Relaxed structures from a DFT study of interstitial Fe next to interstitial H in Si (Fd-3m)

They can include metastable forms, forms that only their symmetry keeps from distorting, and reference structures, such as a clean host or a free molecule. Many lattices were held, and may come from another functional. Learned potentials proposed many of the starting structures, and made any amorphous part.

A supercell with the defect (1 Fe, 1 H and 216 Si atoms, charge +1, net moment 2 μB), relaxed in r2SCAN:
218
Lattice="16.3327 0 0 0 0 16.3327 0 -16.3327 0" pbc="T T T"
Si 3.362 -1.924 0.563
Si 0.68 -15.655 0.67
Si 11.567 -15.655 0.682
Si 6.122 -15.644 0.682
Si 3.401 -12.925 0.678
Si 8.849 -12.93 0.679
Si 14.292 -12.934 0.68
Si 0.676 -10.21 0.683
Si 6.129 -10.211 0.678
Si 11.573 -10.213 0.68
Si 3.407 -7.495 0.68
Si 8.859 -7.494 0.675
Si 14.287 -7.489 0.684
Si 0.676 -4.772 0.68
Si 6.126 -4.8 0.692
Si 11.566 -4.763 0.682
Si 8.84 -2.045 0.686
Si 14.29 -2.035 0.674
H 4.964 -2.287 0.924
Si 4.765 -14.28 2.039
Si 10.204 -14.296 2.041
Si 15.658 -14.293 2.041
Si 2.04 -11.568 2.041
Si 7.49 -11.569 2.04
Si 12.928 -11.578 2.042
Si 4.765 -8.856 2.04
Si 10.216 -8.851 2.04
Si 15.636 -8.861 2.042
Si 7.505 -6.141 2.044
Si 12.929 -6.123 2.04
Fe 2.306 -3.371 2.011
Si 10.206 -3.403 2.043
Si 15.643 -3.4 2.039
Si 7.47 -0.694 2.046
Si 12.93 -0.682 2.043
Si 2.019 -6.173 2.05
Si 4.769 -3.436 2.074
Si 2.044 -0.647 2.074
Si 8.836 -15.656 3.401
Si 14.294 -15.655 3.399
Si 3.426 -15.64 3.419
Si 0.683 -12.932 3.403
Si 6.127 -12.926 3.403
Si 11.567 -12.938 3.403
Si 3.401 -10.21 3.403
Si 8.854 -10.212 3.401
Si 14.283 -10.219 3.407
Si 0.644 -7.503 3.416
Si 6.145 -7.506 3.389
Si 11.572 -7.488 3.404
Si 8.852 -4.768 3.406
Si 14.29 -4.77 3.409
Si 6.125 -2.053 3.44
Si 0.673 -2.041 3.411
Si 11.566 -2.042 3.403
Si 3.312 -4.865 3.506
Si 2.045 -14.288 4.767
Si 7.484 -14.291 4.764
Si 12.934 -14.293 4.764
Si 4.764 -11.568 4.764
Si 10.21 -11.574 4.764
Si 15.654 -11.571 4.763
Si 7.496 -8.856 4.768
Si 12.927 -8.853 4.766
Si 2.04 -8.845 4.759
Si 4.827 -6.135 4.772
Si 10.213 -6.128 4.765
Si 15.633 -6.133 4.774
Si 2.018 -3.41 4.812
Si 7.503 -3.408 4.779
Si 12.928 -3.401 4.763
Si 4.766 -0.68 4.78
Si 10.207 -0.677 4.761
Si 15.648 -0.673 4.779
Si 0.687 -15.649 6.13
Si 6.128 -15.65 6.133
Si 11.566 -15.65 6.122
Si 3.405 -12.928 6.127
Si 8.845 -12.93 6.124
Si 14.292 -12.93 6.125
Si 0.68 -10.207 6.125
Si 6.125 -10.209 6.125
Si 11.566 -10.212 6.128
Si 3.398 -7.473 6.112
Si 8.851 -7.489 6.126
Si 14.28 -7.495 6.136
Si 0.643 -4.774 6.144
Si 6.143 -4.753 6.145
Si 11.571 -4.767 6.126
Si 3.405 -2.04 6.135
Si 8.856 -2.038 6.131
Si 14.285 -2.045 6.13
Si 4.763 -14.289 7.488
Si 10.208 -14.288 7.484
Si 15.65 -14.29 7.486
Si 2.042 -11.567 7.484
Si 7.485 -11.569 7.486
Si 12.931 -11.57 7.486
Si 4.767 -8.836 7.475
Si 10.208 -8.85 7.489
Si 15.653 -8.849 7.488
Si 2.04 -6.119 7.484
Si 7.495 -6.131 7.493
Si 12.926 -6.127 7.493
Si 4.764 -3.402 7.493
Si 10.214 -3.403 7.488
Si 15.635 -3.401 7.502
Si 2.039 -0.681 7.493
Si 7.49 -0.68 7.488
Si 12.925 -0.676 7.485
Si 3.403 -15.651 8.848
Si 8.85 -15.651 8.846
Si 14.287 -15.651 8.845
Si 0.679 -12.928 8.845
Si 6.125 -12.929 8.847
Si 11.568 -12.93 8.847
Si 3.401 -10.197 8.835
Si 8.845 -10.209 8.849
Si 14.291 -10.21 8.849
Si 0.681 -7.486 8.846
Si 6.125 -7.486 8.848
Si 3.4 -4.763 8.849
Si 8.853 -4.764 8.849
Si 6.128 -2.041 8.849
Si 11.566 -7.489 8.852
Si 14.281 -4.768 8.86
Si 0.675 -2.042 8.851
Si 11.571 -2.043 8.851
Si 2.04 -14.288 10.204
Si 7.49 -14.289 10.204
Si 12.929 -14.289 10.207
Si 4.766 -11.554 10.193
Si 10.209 -11.568 10.207
Si 15.652 -11.569 10.208
Si 2.042 -8.845 10.205
Si 7.486 -8.846 10.208
Si 12.931 -8.848 10.209
Si 4.764 -6.124 10.206
Si 10.209 -6.125 10.213
Si 15.654 -6.125 10.21
Si 2.04 -3.401 10.208
Si 7.49 -3.403 10.206
Si 12.926 -3.403 10.219
Si 4.766 -0.678 10.206
Si 10.21 -0.679 10.207
Si 15.645 -0.678 10.206
Si 3.399 -12.909 11.549
Si 6.128 -15.65 11.563
Si 11.57 -15.652 11.57
Si 0.671 -15.648 11.562
Si 8.849 -12.931 11.569
Si 14.289 -12.928 11.568
Si 0.68 -10.206 11.567
Si 6.126 -10.208 11.567
Si 11.568 -10.208 11.569
Si 3.406 -7.489 11.566
Si 8.845 -7.485 11.571
Si 14.292 -7.486 11.569
Si 0.684 -4.765 11.571
Si 6.128 -4.765 11.565
Si 11.565 -4.764 11.578
Si 3.402 -2.04 11.564
Si 8.849 -2.041 11.568
Si 14.291 -2.041 11.574
Si 4.772 -14.259 12.896
Si 10.21 -14.291 12.929
Si 15.649 -14.287 12.928
Si 2.041 -11.564 12.928
Si 7.49 -11.568 12.927
Si 12.929 -11.568 12.929
Si 4.765 -8.85 12.928
Si 10.209 -8.845 12.928
Si 15.651 -8.847 12.929
Si 2.046 -6.129 12.926
Si 7.484 -6.124 12.931
Si 12.934 -6.125 12.932
Si 4.767 -3.4 12.919
Si 10.203 -3.402 12.936
Si 15.657 -3.403 12.931
Si 2.035 -0.677 12.916
Si 7.489 -0.677 12.926
Si 12.928 -0.681 12.932
Si 3.375 -15.592 14.231
Si 8.849 -15.653 14.291
Si 14.289 -15.649 14.288
Si 0.67 -12.921 14.288
Si 6.127 -12.926 14.288
Si 11.571 -12.932 14.291
Si 3.404 -10.209 14.29
Si 8.851 -10.21 14.289
Si 14.287 -10.205 14.29
Si 0.689 -7.492 14.288
Si 6.13 -7.495 14.289
Si 11.567 -7.483 14.289
Si 3.429 -4.782 14.278
Si 8.835 -4.76 14.297
Si 14.294 -4.761 14.293
Si 0.68 -2.033 14.295
Si 6.123 -2.042 14.283
Si 11.567 -2.042 14.295
Si 2.035 -14.276 15.648
Si 7.489 -14.289 15.648
Si 4.766 -11.568 15.649
Si 10.211 -11.57 15.65
Si 12.926 -8.844 15.649
Si 10.207 -6.12 15.649
Si 15.651 -6.139 15.644
Si 2.048 -3.437 15.618
Si 15.65 -0.678 15.649
Si 4.768 -0.585 15.557
Si 12.929 -14.293 15.654
Si 15.646 -11.564 15.652
Si 2.041 -8.853 15.654
Si 7.492 -8.851 15.65
Si 4.769 -6.142 15.652
Si 7.47 -3.404 15.668
Si 12.93 -3.404 15.654
Si 10.204 -0.683 15.656

A supercell with the defect (1 Fe, 1 H and 64 Si atoms, charge +1, net moment 2 μB), relaxed in r2SCAN:
66
Lattice="10.8884 0 0 0 0 10.8885 0 -10.8885 0" pbc="T T T"
Si 3.369 -1.921 0.559
Si 0.678 -10.221 0.677
Si 6.126 -10.2 0.68
Si 3.402 -7.49 0.681
Si 8.858 -7.499 0.682
Si 0.671 -4.771 0.683
Si 6.124 -4.8 0.694
Si 8.836 -2.04 0.682
H 4.961 -2.275 0.917
Si 10.202 -8.869 2.042
Si 4.767 -8.844 2.037
Si 7.508 -6.138 2.04
Si 10.195 -3.4 2.04
Fe 2.305 -3.349 1.988
Si 7.465 -0.698 2.045
Si 2.017 -6.169 2.051
Si 4.775 -3.437 2.074
Si 2.048 -0.651 2.07
Si 3.425 -10.202 3.416
Si 8.833 -10.226 3.397
Si 0.648 -7.509 3.418
Si 6.148 -7.502 3.389
Si 8.853 -4.776 3.414
Si 6.122 -2.056 3.44
Si 0.671 -2.045 3.412
Si 3.315 -4.853 3.493
Si 7.492 -8.858 4.766
Si 2.046 -8.845 4.759
Si 4.83 -6.125 4.761
Si 10.197 -6.137 4.778
Si 2.018 -3.412 4.81
Si 7.507 -3.404 4.774
Si 4.764 -0.683 4.777
Si 10.203 -0.675 4.77
Si 0.68 -10.205 6.121
Si 6.125 -10.211 6.127
Si 3.399 -7.461 6.099
Si 8.838 -7.495 6.136
Si 0.648 -4.777 6.149
Si 6.146 -4.752 6.139
Si 3.401 -2.041 6.131
Si 8.856 -2.045 6.136
Si 4.774 -8.815 7.453
Si 10.21 -8.847 7.486
Si 2.046 -6.121 7.483
Si 7.49 -6.127 7.497
Si 4.767 -3.399 7.482
Si 10.201 -3.402 7.509
Si 2.03 -0.681 7.48
Si 7.492 -0.675 7.484
Si 8.851 -10.211 8.847
Si 3.369 -10.148 8.788
Si 0.68 -7.483 8.844
Si 6.126 -7.49 8.849
Si 3.426 -4.78 8.839
Si 6.126 -2.041 8.838
Si 8.832 -4.757 8.866
Si 0.676 -2.037 8.862
Si 4.776 -0.58 10.107
Si 2.032 -8.839 10.21
Si 7.494 -8.848 10.201
Si 4.767 -6.138 10.21
Si 10.204 -6.13 10.201
Si 2.05 -3.432 10.177
Si 7.466 -3.403 10.227
Si 10.202 -0.683 10.213

A supercell with the defect (1 Fe, 1 H and 64 Si atoms, charge +1, net moment 2 μB), relaxed in HSE06:
66
Lattice="10.8884 0 0 0 0 10.8885 0 -10.8885 0" pbc="T T T"
Si 3.382 -1.914 0.553
Si 0.672 -10.216 0.675
Si 6.126 -10.201 0.681
Si 3.4 -7.492 0.682
Si 8.854 -7.5 0.682
Si 0.668 -4.777 0.679
Si 6.127 -4.802 0.694
Si 8.835 -2.043 0.684
H 5.012 -2.271 0.911
Si 10.197 -8.869 2.042
Si 4.766 -8.845 2.038
Si 7.508 -6.139 2.041
Si 10.197 -3.401 2.041
Fe 2.335 -3.348 1.989
Si 7.465 -0.699 2.046
Si 2.014 -6.176 2.055
Si 4.79 -3.424 2.063
Si 2.043 -0.641 2.064
Si 3.422 -10.201 3.417
Si 8.831 -10.226 3.397
Si 0.643 -7.512 3.419
Si 6.147 -7.504 3.39
Si 8.852 -4.777 3.414
Si 6.124 -2.054 3.443
Si 0.667 -2.039 3.416
Si 3.317 -4.864 3.504
Si 7.49 -8.859 4.767
Si 2.045 -8.844 4.759
Si 4.834 -6.129 4.766
Si 10.195 -6.137 4.777
Si 2.014 -3.415 4.816
Si 7.506 -3.405 4.776
Si 4.762 -0.684 4.777
Si 10.199 -0.671 4.773
Si 0.679 -10.204 6.123
Si 6.122 -10.211 6.128
Si 3.399 -7.462 6.1
Si 8.835 -7.497 6.136
Si 6.146 -4.753 6.142
Si 3.399 -2.043 6.133
Si 8.853 -2.045 6.137
Si 0.643 -4.778 6.152
Si 4.77 -8.814 7.453
Si 10.208 -8.847 7.486
Si 2.046 -6.12 7.482
Si 7.489 -6.128 7.499
Si 4.767 -3.4 7.482
Si 10.196 -3.402 7.508
Si 2.029 -0.681 7.479
Si 7.491 -0.676 7.484
Si 8.848 -10.211 8.848
Si 3.368 -10.149 8.788
Si 0.68 -7.483 8.842
Si 3.423 -4.779 8.839
Si 6.126 -2.043 8.839
Si 6.121 -7.49 8.85
Si 8.83 -4.758 8.866
Si 0.67 -2.035 8.857
Si 4.78 -0.576 10.103
Si 2.031 -8.839 10.208
Si 7.491 -8.847 10.202
Si 4.764 -6.137 10.212
Si 10.201 -6.134 10.198
Si 2.044 -3.425 10.169
Si 7.466 -3.405 10.227
Si 10.199 -0.684 10.213

A supercell with the defect (1 Fe, 1 H and 64 Si atoms, charge +1, net moment 2 μB), relaxed in PBEsol:
66
Lattice="10.8884 0 0 0 0 10.8885 0 -10.8885 0" pbc="T T T"
Si 3.373 -1.918 0.555
Si 0.684 -10.233 0.682
Si 6.127 -10.199 0.68
Si 3.4 -7.485 0.681
Si 8.86 -7.5 0.682
Si 0.669 -4.772 0.688
Si 6.108 -4.795 0.704
Si 8.836 -2.039 0.682
H 4.987 -2.256 0.897
Si 10.204 -8.875 2.041
Si 4.765 -8.843 2.037
Si 7.508 -6.135 2.037
Si 10.2 -3.4 2.04
Fe 2.287 -3.336 1.975
Si 7.458 -0.705 2.047
Si 2.018 -6.159 2.053
Si 4.734 -3.438 2.077
Si 2.054 -0.671 2.076
Si 3.428 -10.207 3.416
Si 8.831 -10.231 3.396
Si 0.648 -7.508 3.416
Si 6.151 -7.504 3.386
Si 8.855 -4.778 3.413
Si 6.107 -2.064 3.434
Si 0.669 -2.049 3.413
Si 3.31 -4.852 3.494
Si 7.493 -8.859 4.767
Si 2.049 -8.845 4.755
Si 4.838 -6.119 4.756
Si 10.196 -6.138 4.78
Si 2.019 -3.412 4.804
Si 7.506 -3.402 4.769
Si 4.767 -0.683 4.779
Si 10.205 -0.676 4.769
Si 0.682 -10.205 6.12
Si 6.127 -10.211 6.128
Si 3.402 -7.455 6.091
Si 8.836 -7.496 6.138
Si 0.647 -4.776 6.15
Si 6.149 -4.749 6.141
Si 3.4 -2.04 6.129
Si 8.857 -2.047 6.136
Si 4.776 -8.81 7.448
Si 10.211 -8.846 7.485
Si 2.05 -6.119 7.482
Si 7.491 -6.126 7.5
Si 4.765 -3.398 7.482
Si 10.201 -3.402 7.514
Si 2.028 -0.685 7.482
Si 7.495 -0.675 7.484
Si 8.856 -10.212 8.847
Si 3.365 -10.141 8.782
Si 0.682 -7.482 8.843
Si 3.429 -4.781 8.843
Si 6.127 -2.042 8.839
Si 6.128 -7.492 8.85
Si 8.829 -4.755 8.872
Si 0.682 -2.043 8.873
Si 4.776 -0.574 10.102
Si 2.029 -8.84 10.214
Si 7.498 -8.85 10.199
Si 4.77 -6.14 10.21
Si 10.206 -6.13 10.202
Si 2.056 -3.439 10.194
Si 7.459 -3.405 10.235
Si 10.204 -0.685 10.213

A supercell with the defect (1 Fe, 1 H and 64 Si atoms, charge +1, net moment 2 μB), relaxed in RPBE:
66
Lattice="10.8884 0 0 0 0 10.8885 0 -10.8885 0" pbc="T T T"
Si 3.373 -1.912 0.551
Si 0.682 -10.227 0.679
Si 6.128 -10.199 0.68
Si 3.401 -7.488 0.681
Si 8.858 -7.5 0.682
Si 0.665 -4.776 0.681
Si 6.115 -4.797 0.7
Si 8.837 -2.04 0.682
H 4.972 -2.266 0.909
Si 10.203 -8.872 2.041
Si 4.766 -8.844 2.036
Si 7.509 -6.136 2.039
Si 10.198 -3.4 2.04
Fe 2.288 -3.343 1.983
Si 7.461 -0.703 2.047
Si 2.017 -6.165 2.051
Si 4.754 -3.44 2.08
Si 2.05 -0.66 2.075
Si 3.428 -10.204 3.416
Si 8.831 -10.227 3.394
Si 0.648 -7.508 3.416
Si 6.15 -7.503 3.386
Si 8.855 -4.777 3.413
Si 6.115 -2.061 3.439
Si 0.664 -2.041 3.418
Si 3.313 -4.86 3.501
Si 7.492 -8.858 4.766
Si 2.048 -8.845 4.756
Si 4.837 -6.125 4.761
Si 10.197 -6.138 4.778
Si 2.017 -3.411 4.807
Si 7.508 -3.404 4.773
Si 4.766 -0.684 4.778
Si 10.2 -0.671 4.773
Si 0.682 -10.203 6.121
Si 6.127 -10.211 6.127
Si 3.4 -7.458 6.095
Si 8.837 -7.496 6.136
Si 0.648 -4.777 6.15
Si 6.148 -4.75 6.141
Si 3.4 -2.04 6.13
Si 8.856 -2.046 6.138
Si 4.776 -8.812 7.449
Si 10.211 -8.847 7.485
Si 2.048 -6.12 7.483
Si 7.491 -6.127 7.498
Si 4.766 -3.399 7.482
Si 10.201 -3.402 7.513
Si 2.029 -0.683 7.481
Si 7.494 -0.675 7.485
Si 8.855 -10.211 8.847
Si 3.367 -10.143 8.783
Si 0.682 -7.483 8.843
Si 6.127 -7.491 8.85
Si 3.429 -4.78 8.841
Si 6.128 -2.042 8.837
Si 8.829 -4.755 8.868
Si 0.68 -2.04 8.867
Si 4.779 -0.573 10.1
Si 2.031 -8.84 10.212
Si 7.496 -8.849 10.2
Si 4.769 -6.14 10.21
Si 10.202 -6.133 10.199
Si 2.053 -3.436 10.185
Si 7.462 -3.405 10.232
Si 10.203 -0.684 10.213
